Relaxed structures: Pmc21 AlGaN2(010) [wurtzite (10-10)] on I41/amd YPO4(110)

2 cells of AlGaN2(010) on 1 of YPO4(110), with [101] along [1-1-1]; the film is strained by −4.2% and −4.6% in the plane and +3.1% along its normal. The learned potential PET-MAD placed the film on the substrate, for up to three pairs of terminations. DFT then relaxed up to 6 Å on each side of the interface, with the rest of the substrate held and the rest of the film rigid, and the same atoms of each slab alone.

The strained slab of Pmc21 AlGaN2(010) [wurtzite (10-10)] alone (16 Al, 16 Ga and 32 N atoms), relaxed in r2SCAN+rVV10:
64
Lattice="5.7099 0 0 -2.5345 5.1166 0 0 0 33.6" pbc="T T F"
N 4.507 0.318 6.517
N 0.385 2.876 6.517
Ga 2.994 1.256 6.75
Ga -1.128 3.814 6.75
Al 0.008 1.339 7.401
Al 1.595 3.897 7.401
N 1.567 0.37 7.557
N 3.155 2.928 7.557
N -0.473 1.637 9.246
N 1.114 4.196 9.246
Al 2.085 0.049 9.355
Al 3.673 2.607 9.355
Ga 4.919 0.062 10.265
N 2.425 1.609 10.272
Ga 0.797 2.621 10.265
N -1.697 4.168 10.272
N 4.493 0.33 12.136
Ga 2.866 1.336 12.121
N 0.371 2.888 12.136
Ga -1.257 3.895 12.121
N 1.587 0.354 13.141
Al 0.02 1.333 13.083
N 3.175 2.912 13.141
Al 1.608 3.892 13.083
Al 2.081 0.056 14.917
N -0.474 1.634 14.857
Al 3.669 2.614 14.917
N 1.114 4.193 14.857
Ga 4.926 0.059 15.878
N 2.432 1.611 15.863
Ga 0.804 2.617 15.878
N -1.69 4.169 15.863
N 4.493 0.33 17.737
Ga 2.866 1.336 17.722
N 0.371 2.888 17.737
Ga -1.257 3.895 17.722
N 1.587 0.354 18.743
Al 0.02 1.333 18.684
N 3.175 2.912 18.743
Al 1.608 3.892 18.684
Al 2.081 0.056 20.518
N -0.474 1.634 20.458
Al 3.669 2.614 20.518
N 1.114 4.193 20.458
Ga 4.926 0.059 21.479
N 2.432 1.611 21.465
Ga 0.804 2.617 21.479
N -1.69 4.169 21.465
N 4.485 0.331 23.328
Ga 2.856 1.344 23.332
N 0.362 2.889 23.328
Ga -1.266 3.902 23.332
Al 0.026 1.327 24.239
Al 1.614 3.885 24.239
N 1.59 0.358 24.352
N 3.177 2.917 24.352
N -0.488 1.645 26.041
N 1.1 4.204 26.041
Al 2.078 0.056 26.189
Al 3.665 2.614 26.189
Ga 0.947 2.526 26.833
Ga 2.534 5.085 26.833
N 2.459 1.59 27.076
N -1.663 4.148 27.076
